Relaxed structures from a DFT study of interstitial H near the interface of amorphous SiO2 on amorphous InGaZnO4

They can include metastable forms and reference structures, such as a clean host or a free molecule. Learned potentials proposed many of the starting structures, and made any amorphous part.

A periodic cell (Ga20HIn20O150Si35Zn20, net moment 1 μB), relaxed in r2SCAN:
246
Lattice="11 0 0 0 11 0 0 0 26.3236" pbc="T T T"
O 6.871 4.564 0.014
Si 9.311 10.1 0.118
O 4.726 10.313 0.131
O 7.617 9.996 0.182
O 9.759 0.574 0.444
O 6.716 1.914 0.412
O 1.555 7.492 0.537
Zn 8.834 2.169 0.635
O 4.634 3.77 0.597
Zn 0.464 5.801 0.595
Ga 6.279 0.18 0.75
O 2.15 2.522 0.757
O 2.063 10.438 0.838
In 5.418 5.824 0.965
O 9.566 6.039 1.03
O 6.676 7.487 1.177
O 10.002 9.065 1.19
Ga 0.925 8.766 1.911
Zn 3.02 3.905 1.993
In 8.666 7.585 1.965
In 1.899 1.031 2.229
O 9.075 3.246 2.211
O 1.088 4.763 2.209
O 6.083 10.825 2.521
O 4.325 5.43 2.713
Zn 4.63 9.412 2.682
O 2.702 8.487 2.848
Ga 10.714 3.647 2.887
O 10.955 7.526 3.114
O 6.043 2.89 3.194
O 0.742 10.287 3.186
O 3.523 10.963 3.334
O 0.494 2.069 3.4
Zn 7.896 2.518 3.521
O 3.181 2.575 3.47
Zn 3.681 7.027 3.746
O 8.18 8.568 3.742
Ga 5.589 4.553 3.82
Zn 0.831 5.96 3.889
Zn 7.42 10.315 3.897
In 5.058 1.245 4.006
O 7.052 5.676 3.959
O 5.147 8.26 4.234
Ga 2.272 9.863 4.171
O 8.585 0.845 4.271
O 10.386 4.591 4.515
In 10.672 0.629 4.699
O 2.437 6.17 4.948
Zn 6.84 7.44 4.893
In 9.99 8.219 4.85
Ga 2.583 2.25 5.188
O 6.172 10.931 5.316
O 1.794 0.6 5.449
In 8.427 4.988 5.431
O 4.806 4.622 5.491
O 7.328 3.184 5.621
O 2.711 9.047 5.732
O 10.609 9.876 5.844
O 4.294 1.931 5.941
Zn 5.028 9.334 5.948
O 8.638 7.003 5.965
O 0.228 7.036 6.156
O 10.136 1.924 6.32
O 1.912 3.579 6.347
Zn 10.911 3.715 6.284
Ga 3.185 5.022 6.291
In 7.942 1.251 6.375
Ga 1.933 7.566 6.53
Ga 5.687 3.545 6.772
O 6.223 7.955 6.898
O 9.504 4.774 7.339
In 2.072 10.533 7.29
O 3.051 6.419 7.459
O 8.199 10.53 7.52
Ga 4.612 0.982 7.606
Ga 10.026 6.658 7.552
O 4.31 10.173 7.6
O 6.204 1.871 7.677
O 6.65 4.939 7.699
Zn 10.083 9.88 7.731
Ga 7.552 8.829 7.823
O 4.074 3.947 7.958
O 1.62 8.659 8.204
O 2.904 1.288 8.34
Zn 10.456 1.728 8.289
Zn 5.65 6.617 8.319
O 9.236 8.156 8.389
O 0.408 0.07 8.482
O 8.566 2.208 8.528
Ga 2.468 3.078 8.482
Ga 8.027 4.036 8.616
O 0.373 6.186 8.836
O 0.641 3.246 8.878
In 2.3 6.986 9.414
Ga 6.991 1.445 9.495
O 4.381 7.616 9.481
O 6.861 9.021 9.546
Ga 10.801 4.691 9.712
In 4.822 9.579 9.729
O 5.264 0.647 9.799
Zn 4.917 4.155 9.857
O 6.701 3.293 9.965
O 8.957 4.941 9.962
Zn 1.002 9.698 9.982
O 3.163 3.079 10.322
O 6.253 6.056 10.464
O 3.478 5.596 10.592
O 2.912 10.134 10.738
O 10.235 10.187 10.671
In 3.352 1.123 10.816
In 8.46 9.174 10.809
O 7.968 0.776 11.051
H 0.94 2.197 11.136
O 1.415 8.055 11.125
Ga 7.899 5.83 11.242
Ga 4.765 6.737 11.339
O 9.815 2.679 11.398
O 0.595 4.99 11.361
Ga 10.082 0.836 11.491
O 1.094 1.376 11.63
Zn 2.474 4.331 11.623
O 8.987 7.247 11.69
In 7.747 2.843 11.86
O 4.739 8.482 12.052
O 5.674 2.545 12.33
In 0.204 6.905 12.373
Zn 10.702 3.87 12.7
O 7.545 4.751 12.691
In 2.691 8.989 12.718
O 7.511 9.37 12.696
O 3.513 1.185 12.958
O 4.51 5.747 13.122
O 9.825 0.068 13.212
Zn 7.788 0.249 13.227
O 5.835 0.123 13.506
Si 5.04 1.555 13.485
O 2.352 4.253 13.516
O 2.16 6.962 13.467
Ga 5.732 9.184 13.514
Zn 8.508 7.919 13.612
O 10.419 8.457 13.612
O 10.253 5.527 13.658
O 1.296 10.366 13.72
O 8.172 2.08 13.927
In 5.853 4.236 13.948
Si 3.052 5.674 13.95
In 1.71 1.597 13.954
Si 10.735 9.983 14.03
O 10.839 2.577 14.115
O 6.633 7.828 14.491
O 4.026 9.257 14.496
O 5.067 2.49 14.774
Si 9.403 2.505 14.912
Si 9.736 5.442 15.187
O 9.061 4.003 15.444
O 8.638 6.649 15.396
O 3.389 5.709 15.534
O 6.328 5.322 15.56
O 10.255 10.1 15.58
Si 6.985 6.745 15.664
O 2.114 1.935 15.882
Si 4.037 9.691 16.081
O 9.61 1.559 16.197
O 10.99 5.646 16.164
O 5.338 10.633 16.247
O 2.708 10.472 16.547
Si 9.427 0.013 16.629
O 7.839 10.719 16.576
Si 3.561 5.138 17.044
Si 2.455 0.993 17.117
O 4.371 3.76 17.05
O 6.674 7.365 17.121
O 4.257 8.444 17.068
Si 6.448 0.198 17.264
O 6.288 1.806 17.391
O 2.065 4.942 17.658
Si 0.539 5.477 17.662
Si 4.936 2.546 17.927
Si 5.258 7.492 17.908
O 3.768 1.427 17.977
O 4.425 6.118 18.012
O 9.97 10.734 18.116
O 1.252 1.003 18.192
O 0.495 6.964 18.31
O 10.569 4.49 18.507
O 6.322 10.572 18.755
Si 10.92 0.692 19.017
O 10.041 2.022 19.307
O 5.312 3.1 19.41
O 5.69 8.092 19.357
O 2.529 8.068 19.633
Si 10.323 3.529 19.785
Si 1.077 7.351 19.753
Si 5.778 9.622 19.933
O 3.101 4.04 20.449
O 4.246 9.944 20.365
O 0.308 10.99 20.408
O 0.088 8.37 20.525
O 1.253 5.997 20.607
O 0.644 3.468 20.707
Si 4.682 3.855 20.674
O 9.097 4.077 20.713
O 5.271 5.355 20.881
Si 3.263 8.783 20.898
Si 1.74 4.555 21.122
Si 0.555 9.704 21.334
O 6.643 9.799 21.28
O 4.009 7.625 21.764
O 2.109 9.512 21.762
O 4.938 3.004 22.024
Si 5.001 6.391 22.093
Si 8.8 3.954 22.299
O 6.453 6.971 22.454
O 7.514 3.021 22.558
O 1.904 4.699 22.718
O 10.747 9.875 22.698
Si 6.681 10.368 22.817
O 6.011 0.838 22.92
O 8.87 8.048 22.861
Si 6.073 2.437 23.02
O 10.136 3.418 23.032
O 8.519 5.411 23.01
O 8.26 10.605 23.137
Si 7.837 6.878 23.239
O 4.365 5.537 23.344
Si 9.384 9.492 23.428
Si 2.912 5.052 23.918
O 6.017 9.365 23.874
O 5.744 2.917 24.535
Si 10.556 3.445 24.603
O 2.368 6.351 24.739
O 0.724 2.356 24.849
O 2.958 3.695 24.817
O 7.577 6.92 24.85
O 9.685 9.438 25.006
O 2.832 9.092 25.106
O 2.975 0.924 25.163
O 10.9 4.939 25.185
O 9.124 3.184 25.36
Si 2.232 2.372 25.462
In 8.705 5.282 25.68
Si 2.757 7.577 25.731
In 6.195 8.457 25.672
Si 3.134 10.478 25.936
Si 5.933 3.232 26.111
O 4.312 7.287 26.212

A periodic cell (Ga20HIn20O150Si35Zn20, charge +1), relaxed in r2SCAN:
246
Lattice="11 0 0 0 11 0 0 0 26.3236" pbc="T T T"
O 6.89 4.553 0.038
Si 9.303 10.092 0.142
O 4.737 10.303 0.107
O 7.613 9.982 0.229
O 9.766 0.566 0.442
O 6.724 1.903 0.429
O 1.551 7.497 0.531
Zn 8.842 2.164 0.601
O 4.646 3.763 0.59
Zn 0.454 5.809 0.589
Ga 6.27 0.173 0.756
O 2.17 2.525 0.757
O 2.082 10.44 0.836
In 5.403 5.813 0.932
O 9.55 6.045 1.012
O 6.64 7.485 1.169
O 9.997 9.069 1.225
In 8.628 7.586 1.919
Ga 0.923 8.754 1.903
Zn 3.012 3.9 1.995
In 1.902 1.026 2.219
O 9.064 3.24 2.188
O 1.075 4.755 2.201
O 6.055 10.812 2.526
O 4.318 5.424 2.696
Zn 4.621 9.401 2.696
O 2.729 8.48 2.838
Ga 10.704 3.633 2.862
O 10.982 7.508 3.103
O 6.017 2.861 3.191
O 0.743 10.27 3.175
O 0.473 2.048 3.365
O 3.513 10.963 3.351
Zn 7.875 2.495 3.47
O 3.158 2.578 3.488
Zn 3.682 7.013 3.75
O 8.161 8.554 3.703
Ga 5.567 4.53 3.8
O 7.029 5.646 3.935
Zn 0.826 5.938 3.888
Zn 7.417 10.303 3.872
In 5.044 1.229 4.032
O 8.565 0.843 4.246
Ga 2.265 9.848 4.159
O 5.147 8.247 4.266
O 10.377 4.558 4.5
In 10.653 0.621 4.668
In 9.972 8.197 4.802
O 2.436 6.144 4.939
Zn 6.844 7.418 4.885
Ga 2.567 2.232 5.204
O 6.189 10.918 5.312
O 1.754 0.592 5.449
In 8.413 4.944 5.391
O 4.794 4.598 5.476
O 7.307 3.162 5.606
O 2.663 9.035 5.721
O 10.49 9.877 5.799
O 8.621 6.952 5.879
O 4.268 1.905 5.959
Zn 5.049 9.333 5.966
O 0.213 7.022 6.105
O 10.118 1.901 6.304
Zn 10.886 3.689 6.273
Ga 3.183 5.01 6.289
In 7.924 1.227 6.359
O 1.891 3.572 6.362
Ga 1.911 7.546 6.516
Ga 5.675 3.526 6.757
O 6.232 7.961 6.937
O 9.485 4.76 7.313
In 2.038 10.514 7.281
O 3.053 6.42 7.445
Ga 10.005 6.634 7.49
O 6.184 1.86 7.648
O 4.266 10.168 7.576
O 8.133 10.556 7.603
Ga 4.572 0.982 7.671
O 6.624 4.919 7.7
Zn 10.029 9.857 7.695
O 4.058 3.951 7.938
Ga 7.53 8.832 7.909
O 1.584 8.638 8.177
O 2.825 1.292 8.322
Zn 10.412 1.691 8.282
Zn 5.624 6.6 8.303
O 9.225 8.128 8.288
O 0.351 0.023 8.456
O 8.547 2.221 8.497
Ga 2.45 3.095 8.461
Ga 7.997 4.023 8.627
O 0.373 6.156 8.763
O 0.619 3.214 8.914
Ga 6.948 1.423 9.438
In 2.273 6.992 9.395
O 4.372 7.616 9.47
O 6.829 9.004 9.627
O 5.146 0.676 9.71
Ga 10.774 4.705 9.674
In 4.783 9.589 9.714
Zn 4.923 4.156 9.859
O 6.681 3.253 9.977
O 8.939 4.937 9.956
Zn 0.91 9.662 9.972
O 3.194 3.102 10.296
H 0.821 2.091 10.531
O 6.193 5.978 10.452
O 3.414 5.636 10.611
O 2.881 10.082 10.693
O 10.195 10.198 10.745
In 3.183 1.102 10.759
O 7.768 0.687 10.962
In 8.295 9.473 10.984
O 1.355 8.018 11.084
O 1.062 1.405 11.182
Ga 7.864 5.828 11.238
O 0.538 4.985 11.342
Ga 4.742 6.763 11.302
O 9.757 2.567 11.457
Zn 2.391 4.33 11.552
Ga 10.308 0.805 11.654
O 8.841 7.322 11.687
In 7.729 2.712 11.865
O 4.743 8.498 12.055
In 0.121 6.932 12.351
O 5.694 2.592 12.473
O 7.557 4.676 12.644
Zn 10.635 3.832 12.652
In 2.675 8.974 12.684
O 3.365 1.25 12.892
O 7.49 9.492 12.941
O 4.513 5.772 13.105
O 9.865 0.04 13.306
O 2.151 6.967 13.448
Si 4.888 1.555 13.462
O 2.37 4.307 13.501
O 5.751 0.193 13.591
O 10.257 5.506 13.64
Zn 8.454 7.877 13.62
Ga 5.699 9.167 13.572
Zn 7.794 0.265 13.676
O 10.339 8.397 13.653
O 1.318 10.165 13.656
In 5.832 4.25 13.888
Si 3.083 5.745 13.949
O 8.295 2.09 14.009
O 0.034 2.601 14.098
Si 10.793 9.903 14.065
In 2.234 2.388 14.396
O 6.571 7.654 14.399
O 4.049 9.234 14.535
O 4.559 2.564 14.694
Si 9.606 2.498 14.931
Si 9.782 5.447 15.187
O 8.616 6.585 15.4
O 9.221 3.973 15.495
O 3.418 5.675 15.529
O 6.348 5.19 15.568
Si 6.962 6.648 15.63
O 10.337 10.025 15.632
O 0.036 5.742 16.147
Si 4.067 9.729 16.1
O 9.821 1.529 16.193
O 1.915 2.09 16.32
O 5.422 10.599 16.259
O 2.781 10.608 16.503
O 7.915 10.822 16.479
Si 9.533 0.004 16.631
O 6.626 7.347 17.04
O 4.356 3.752 17.105
Si 3.573 5.148 17.071
O 4.225 8.497 17.12
Si 6.526 0.224 17.246
Si 2.471 0.989 17.334
O 6.295 1.829 17.345
O 2.069 4.986 17.655
Si 0.551 5.544 17.659
Si 5.258 7.523 17.897
Si 4.977 2.558 17.982
O 4.434 6.144 18.012
O 3.835 1.418 18.11
O 9.97 10.73 18.15
O 0.531 7.021 18.325
O 1.369 0.741 18.481
O 10.569 4.553 18.487
O 6.463 10.594 18.736
Si 10.899 0.648 19.119
O 10.108 2.055 19.243
O 5.766 8.121 19.32
O 5.419 3.14 19.431
O 2.585 8.138 19.614
Si 10.348 3.562 19.749
Si 1.157 7.382 19.759
Si 5.871 9.647 19.906
O 4.338 9.995 20.314
O 3.138 3.953 20.432
O 1.399 6.008 20.561
O 0.169 8.357 20.585
O 0.063 10.987 20.573
O 0.664 3.506 20.672
Si 4.724 3.868 20.685
O 9.12 4.081 20.695
O 5.22 5.402 20.87
Si 3.317 8.876 20.867
Si 1.799 4.547 21.09
O 6.72 9.804 21.262
Si 0.572 9.706 21.402
O 2.168 9.659 21.692
O 4.038 7.713 21.761
O 4.998 3.035 22.04
Si 4.992 6.445 22.084
Si 8.839 3.96 22.284
O 6.466 6.979 22.429
O 7.571 3.011 22.557
O 1.942 4.692 22.689
O 10.865 9.748 22.834
Si 6.767 10.375 22.798
O 6.083 0.839 22.905
O 8.887 8.029 22.871
Si 6.13 2.438 23.02
O 10.183 3.441 23.017
O 8.527 5.405 23.013
O 8.354 10.599 23.109
Si 7.837 6.872 23.232
O 4.365 5.596 23.345
Si 9.428 9.451 23.46
Si 2.921 5.068 23.904
O 6.101 9.377 23.861
O 5.79 2.908 24.539
Si 10.576 3.45 24.592
O 2.347 6.355 24.728
O 2.975 3.713 24.814
O 7.553 6.902 24.843
O 0.744 2.365 24.854
O 2.83 9.097 25.095
O 9.645 9.384 25.05
O 2.994 0.934 25.163
O 10.903 4.943 25.19
O 9.135 3.179 25.333
Si 2.254 2.385 25.457
In 8.706 5.274 25.651
Si 2.748 7.581 25.714
In 6.191 8.459 25.654
Si 3.142 10.481 25.924
Si 5.953 3.223 26.115
O 4.303 7.285 26.192

A periodic cell (Ga20HIn20O150Si35Zn20, charge -1), relaxed in r2SCAN:
246
Lattice="11 0 0 0 11 0 0 0 26.3236" pbc="T T T"
Si 9.296 10.078 0.115
O 4.731 10.32 0.082
O 7.604 9.991 0.157
O 9.752 0.554 0.42
O 6.712 1.904 0.39
O 1.527 7.487 0.523
O 4.615 3.744 0.581
Zn 0.454 5.783 0.616
Ga 6.27 0.174 0.747
Zn 8.828 2.147 0.65
O 2.118 2.525 0.746
O 2.071 10.458 0.815
In 5.397 5.81 0.965
O 9.561 6.018 1.05
O 6.684 7.454 1.166
O 9.971 9.037 1.186
Ga 0.877 8.735 1.937
Zn 2.986 3.902 1.998
In 8.658 7.551 2.017
In 1.869 1.022 2.222
O 9.047 3.234 2.212
O 1.059 4.755 2.23
O 6.067 10.811 2.509
O 4.29 5.415 2.699
Zn 4.603 9.406 2.69
Ga 10.678 3.639 2.914
O 2.628 8.471 2.852
O 10.887 7.508 3.135
O 6.023 2.893 3.177
O 0.708 10.294 3.15
O 3.493 10.941 3.316
O 0.472 2.064 3.412
O 3.161 2.555 3.446
Zn 7.873 2.513 3.542
Zn 3.627 7.013 3.725
Ga 5.575 4.556 3.807
O 8.15 8.556 3.783
Zn 0.769 5.944 3.928
Zn 7.381 10.307 3.933
In 5.024 1.243 3.981
O 7.042 5.683 3.965
O 5.102 8.234 4.199
Ga 2.223 9.866 4.176
O 8.563 0.831 4.269
O 10.335 4.574 4.545
In 10.643 0.609 4.705
O 2.399 6.163 4.949
Zn 6.782 7.437 4.891
In 9.95 8.212 4.899
Ga 2.555 2.251 5.167
O 6.087 10.92 5.294
O 1.794 0.591 5.417
O 4.785 4.63 5.471
In 8.378 5.003 5.478
O 7.298 3.165 5.614
O 2.72 9.021 5.717
O 10.823 9.813 5.812
O 4.276 1.952 5.928
Zn 4.958 9.323 5.925
O 8.604 7.03 6.065
O 0.196 6.993 6.183
O 10.109 1.88 6.345
O 1.872 3.572 6.318
Zn 10.861 3.681 6.329
Ga 3.16 5.003 6.28
In 7.912 1.245 6.396
Ga 1.912 7.545 6.512
Ga 5.643 3.504 6.734
O 6.156 7.928 6.869
O 8.302 10.334 7.095
In 2.017 10.502 7.258
O 9.446 4.759 7.374
O 3.04 6.403 7.452
Ga 4.548 0.979 7.602
Ga 10.007 6.638 7.601
Zn 10.111 9.818 7.647
O 4.265 10.168 7.591
O 6.16 1.835 7.69
O 6.613 4.903 7.675
Ga 7.539 8.794 7.729
O 4.02 3.915 7.908
O 1.592 8.619 8.194
O 2.819 1.263 8.287
Zn 10.39 1.669 8.335
Zn 5.622 6.585 8.273
Ga 2.403 3.049 8.437
O 0.358 0.017 8.49
O 8.496 2.153 8.539
O 9.209 8.156 8.484
Ga 7.988 4.001 8.615
O 0.577 3.228 8.803
O 0.342 6.151 8.873
In 2.302 6.941 9.404
O 6.899 9.303 9.412
O 4.388 7.621 9.466
Ga 6.856 1.471 9.571
Ga 10.809 4.633 9.747
In 4.814 9.603 9.683
O 5.125 0.694 9.809
Zn 4.855 4.087 9.781
O 6.647 3.34 9.973
O 8.962 4.769 10.041
Zn 0.985 9.624 9.957
O 3.14 3.046 10.262
O 6.396 6.252 10.415
O 3.572 5.548 10.558
In 8.557 9.153 10.644
O 2.87 10.072 10.708
In 3.187 1.092 10.818
O 10.326 10.235 10.808
O 7.871 0.868 11.048
O 1.407 7.976 11.114
Ga 7.957 5.83 11.236
Ga 4.836 6.745 11.261
O 0.647 4.979 11.356
O 9.973 2.616 11.636
Zn 2.507 4.285 11.572
O 9.094 7.226 11.639
Ga 10.524 0.855 11.677
In 7.9 2.884 11.829
O 1.302 1.391 11.963
O 4.774 8.47 12.031
O 5.827 2.52 12.395
In 0.186 6.847 12.383
O 7.548 9.337 12.517
In 2.727 8.895 12.646
O 7.543 4.769 12.68
Zn 0.063 3.765 12.806
O 3.769 0.927 12.91
Zn 7.934 0.229 12.998
O 4.483 5.703 13.102
O 9.951 0.058 13.338
Ga 5.805 9.206 13.445
Si 5.21 1.475 13.497
O 2.277 4.259 13.484
O 2.143 6.95 13.477
Zn 8.499 7.926 13.499
O 6.074 0.093 13.651
O 10.268 5.402 13.682
O 10.389 8.376 13.704
O 1.353 10.128 13.849
In 1.981 1.198 13.911
O 8.244 2.064 13.937
In 5.838 4.199 13.89
Si 3.032 5.655 13.92
Si 10.756 9.881 14.135
O 6.701 7.84 14.42
O 10.891 2.605 14.472
O 4.091 9.255 14.46
O 5.021 2.439 14.761
Si 9.288 2.494 15.058
H 0.542 2.687 15.221
Si 9.708 5.403 15.193
O 8.636 6.616 15.415
O 6.287 5.338 15.489
O 3.347 5.69 15.514
O 8.985 3.998 15.563
Si 6.983 6.743 15.603
O 10.282 10.061 15.687
O 1.971 1.924 15.805
Si 4.047 9.683 16.03
O 10.983 5.574 16.166
O 9.509 1.523 16.322
O 5.329 10.618 16.289
O 2.714 10.524 16.423
O 7.826 10.629 16.672
Si 9.402 10.949 16.709
O 4.387 3.775 17.016
Si 3.551 5.139 17.018
O 6.616 7.392 17.041
Si 2.418 1.002 17.061
O 4.179 8.454 17.058
Si 6.435 0.18 17.296
O 6.283 1.795 17.377
O 2.063 4.908 17.653
Si 0.536 5.444 17.662
O 3.723 1.466 17.896
Si 4.93 2.55 17.886
Si 5.222 7.508 17.86
O 4.402 6.127 17.987
O 1.219 0.986 18.133
O 9.961 10.684 18.197
O 0.485 6.938 18.295
O 10.58 4.451 18.517
O 6.268 10.62 18.807
Si 10.936 0.664 19.039
O 10.061 1.989 19.34
O 5.675 8.104 19.305
O 5.276 3.077 19.384
O 2.51 8.045 19.628
Si 1.054 7.337 19.741
Si 10.329 3.504 19.806
Si 5.75 9.61 19.942
O 3.096 4.065 20.442
O 4.218 9.91 20.391
O 0.411 10.982 20.41
O 0.067 8.371 20.497
O 1.214 5.986 20.6
O 0.652 3.452 20.724
Si 4.673 3.833 20.663
O 9.09 4.046 20.71
O 5.302 5.314 20.88
Si 3.25 8.731 20.908
Si 1.734 4.559 21.128
Si 0.561 9.678 21.34
O 6.628 9.756 21.28
O 4.009 7.563 21.738
O 2.096 9.427 21.798
O 4.916 2.96 21.999
Si 5.015 6.349 22.093
Si 8.781 3.934 22.3
O 6.455 6.954 22.447
O 7.489 3.005 22.544
O 1.9 4.714 22.714
O 10.723 9.877 22.675
O 8.87 8.033 22.846
Si 6.666 10.336 22.816
O 5.998 0.808 22.896
Si 6.051 2.408 23.009
O 10.114 3.396 23.033
O 8.511 5.398 22.98
O 8.245 10.584 23.128
Si 7.839 6.861 23.239
O 4.371 5.503 23.339
Si 9.372 9.475 23.425
Si 2.906 5.055 23.923
O 6.009 9.329 23.865
O 5.714 2.884 24.518
Si 10.54 3.437 24.608
O 2.371 6.367 24.716
O 0.714 2.349 24.828
O 2.939 3.697 24.811
O 7.585 6.906 24.843
O 9.682 9.421 24.997
O 2.971 0.934 25.136
O 2.82 9.095 25.094
O 10.89 4.932 25.18
O 9.115 3.172 25.369
Si 2.217 2.37 25.457
In 8.691 5.269 25.715
Si 2.74 7.585 25.732
In 6.185 8.446 25.686
Si 3.133 10.487 25.919
Si 5.912 3.214 26.097
O 4.291 7.288 26.218
O 6.838 4.557 26.294

A periodic cell (Ga20HIn20O150Si35Zn20, charge -1), relaxed in r2SCAN:
246
Lattice="11 0 0 0 11 0 0 0 26.3236" pbc="T T T"
O 4.759 10.308 0.048
Si 9.307 10.063 0.114
O 7.616 9.976 0.164
O 9.768 0.539 0.407
O 6.732 1.891 0.38
O 1.544 7.478 0.507
Zn 8.845 2.132 0.635
O 4.637 3.725 0.572
Zn 0.462 5.777 0.606
Ga 6.281 0.164 0.743
O 2.149 2.506 0.741
O 2.108 10.445 0.809
In 5.404 5.791 0.947
O 9.564 6.011 1.02
O 6.666 7.45 1.159
O 9.986 9.025 1.185
Ga 0.907 8.712 1.926
Zn 2.997 3.885 2
In 8.645 7.54 1.972
In 1.899 1.003 2.219
O 9.05 3.236 2.19
O 1.072 4.735 2.206
O 6.068 10.795 2.502
O 4.297 5.398 2.685
Zn 4.631 9.379 2.714
O 2.685 8.453 2.837
Ga 10.694 3.616 2.88
O 10.939 7.473 3.102
O 0.735 10.257 3.145
O 6.02 2.863 3.168
O 3.516 10.928 3.333
O 0.459 2.024 3.353
O 3.152 2.543 3.459
Zn 7.874 2.495 3.506
Zn 3.667 6.995 3.737
O 8.165 8.551 3.73
Ga 5.58 4.534 3.79
O 7.044 5.658 3.916
Zn 0.804 5.912 3.919
Zn 7.408 10.297 3.892
In 5.04 1.224 4.009
O 8.572 0.828 4.25
O 5.135 8.22 4.247
Ga 2.248 9.84 4.162
O 10.379 4.531 4.524
In 10.651 0.611 4.689
In 9.967 8.178 4.835
O 2.428 6.141 4.942
Zn 6.832 7.416 4.898
Ga 2.565 2.231 5.187
O 6.156 10.91 5.298
O 1.771 0.581 5.421
In 8.418 4.958 5.396
O 4.796 4.607 5.458
O 7.308 3.16 5.6
O 2.696 9.016 5.715
O 10.682 9.823 5.785
O 4.271 1.915 5.94
O 8.61 6.969 5.937
Zn 5.018 9.325 5.955
O 0.209 6.975 6.133
O 10.104 1.866 6.348
O 1.881 3.564 6.337
Zn 10.867 3.658 6.338
Ga 3.183 4.999 6.287
In 7.916 1.23 6.372
Ga 1.914 7.531 6.505
Ga 5.668 3.517 6.735
O 6.213 7.954 6.921
O 9.448 4.758 7.345
In 2.025 10.497 7.264
O 3.054 6.408 7.45
O 8.227 10.473 7.423
Ga 10.014 6.622 7.543
Zn 10.083 9.809 7.635
O 4.262 10.171 7.581
Ga 4.553 0.988 7.651
O 6.174 1.855 7.658
O 6.605 4.911 7.698
O 4.033 3.926 7.901
Ga 7.545 8.815 7.858
O 1.571 8.611 8.167
O 2.798 1.278 8.296
Zn 5.629 6.607 8.289
Zn 10.383 1.655 8.358
Ga 2.405 3.076 8.421
O 9.237 8.127 8.361
O 0.347 10.997 8.477
O 8.514 2.2 8.566
Ga 7.998 4.029 8.609
O 0.578 3.225 8.834
O 0.357 6.139 8.83
In 2.282 6.971 9.398
Ga 6.863 1.483 9.504
O 4.372 7.641 9.469
O 6.878 9.158 9.566
O 5.11 0.712 9.726
Ga 10.799 4.657 9.733
In 4.795 9.618 9.704
Zn 4.875 4.158 9.778
Zn 0.931 9.625 9.946
O 6.644 3.32 9.986
O 8.955 4.805 10.039
O 3.17 3.083 10.249
O 6.315 6.152 10.427
O 3.513 5.596 10.577
O 2.821 10.096 10.646
In 3.121 1.109 10.752
In 8.467 9.619 10.801
O 10.41 10.374 10.925
O 7.767 0.772 11.019
O 1.374 8 11.106
Ga 7.947 5.904 11.218
Ga 4.797 6.793 11.257
O 0.574 4.999 11.387
Zn 2.404 4.316 11.498
O 9.961 2.562 11.663
O 9.036 7.316 11.661
In 7.925 2.854 11.766
Ga 10.734 0.902 11.925
O 4.752 8.527 12.033
O 1.423 1.673 12.129
In 0.124 6.916 12.387
O 5.932 2.512 12.483
O 7.583 4.755 12.624
O 3.846 0.797 12.743
In 2.686 8.982 12.653
O 7.545 9.458 12.691
Zn 10.912 3.8 12.819
O 4.497 5.718 13.088
Zn 7.974 0.292 13.297
Si 5.192 1.412 13.428
O 2.136 6.914 13.433
O 9.964 0.095 13.459
O 2.353 4.214 13.479
Zn 8.489 7.947 13.512
Ga 5.775 9.213 13.499
O 10.24 5.439 13.713
O 6.075 0.127 13.838
In 5.872 4.229 13.796
O 10.365 8.402 13.769
O 1.369 10.127 13.792
In 2.501 2.038 13.92
Si 3.056 5.674 13.909
O 8.209 2.138 14.016
Si 10.831 9.897 14.195
O 6.641 7.742 14.345
O 10.84 2.676 14.521
O 4.085 9.234 14.486
O 4.592 2.441 14.554
Si 9.282 2.549 15.132
H 0.518 2.481 15.247
Si 9.689 5.438 15.229
O 8.596 6.633 15.442
O 6.287 5.261 15.466
O 3.347 5.679 15.504
O 8.96 4.048 15.643
Si 6.939 6.699 15.568
O 10.351 10.081 15.759
O 1.872 1.971 15.859
Si 3.99 9.664 16.052
O 10.973 5.633 16.181
O 9.499 1.544 16.372
O 2.68 10.535 16.429
O 5.304 10.535 16.361
O 7.826 10.64 16.62
Si 9.411 10.959 16.729
O 4.369 3.75 16.977
Si 3.538 5.121 17.01
O 6.528 7.38 16.976
Si 2.354 0.999 17.064
O 4.071 8.412 17.066
Si 6.439 0.159 17.287
O 6.226 1.774 17.306
O 2.051 4.893 17.638
Si 0.533 5.459 17.668
Si 5.164 7.502 17.839
O 3.67 1.469 17.895
Si 4.892 2.53 17.873
O 4.389 6.095 17.992
O 1.167 0.955 18.147
O 9.886 10.696 18.249
O 0.514 6.947 18.313
O 10.57 4.469 18.519
O 6.334 10.644 18.82
Si 10.889 0.665 19.071
O 5.671 8.12 19.258
O 10.035 2.007 19.362
O 5.275 3.067 19.356
O 2.544 8.056 19.635
Si 10.323 3.523 19.808
Si 1.092 7.343 19.755
Si 5.783 9.611 19.924
O 3.103 4.031 20.432
O 4.256 9.927 20.382
O 0.374 10.993 20.444
O 0.105 8.373 20.515
Si 4.683 3.821 20.646
O 1.261 5.989 20.607
O 0.654 3.459 20.711
O 9.098 4.082 20.723
O 5.292 5.311 20.857
Si 3.284 8.754 20.907
Si 1.75 4.547 21.122
O 6.663 9.719 21.264
Si 0.584 9.684 21.356
O 4.043 7.582 21.736
O 2.132 9.466 21.787
O 4.947 2.95 21.977
Si 5.027 6.345 22.078
Si 8.801 3.931 22.311
O 6.48 6.922 22.426
O 7.513 2.994 22.541
O 1.915 4.685 22.709
O 10.764 9.845 22.708
O 8.889 8.013 22.84
Si 6.699 10.317 22.794
O 6.029 0.79 22.859
Si 6.074 2.388 22.992
O 10.139 3.384 23.026
O 8.527 5.381 23.027
O 8.277 10.568 23.107
Si 7.849 6.854 23.243
O 4.38 5.497 23.321
Si 9.393 9.453 23.426
O 6.039 9.313 23.843
Si 2.919 5.045 23.913
O 5.726 2.85 24.503
Si 10.566 3.423 24.601
O 2.376 6.362 24.692
O 0.74 2.337 24.823
O 2.96 3.694 24.809
O 7.585 6.912 24.844
O 9.68 9.394 25
O 2.994 0.924 25.122
O 2.836 9.087 25.077
O 10.912 4.918 25.171
O 9.137 3.156 25.355
Si 2.243 2.36 25.452
In 8.705 5.254 25.682
Si 2.752 7.575 25.712
In 6.181 8.445 25.676
Si 3.157 10.477 25.903
Si 5.93 3.196 26.079
O 4.301 7.269 26.191
O 6.849 4.545 26.261
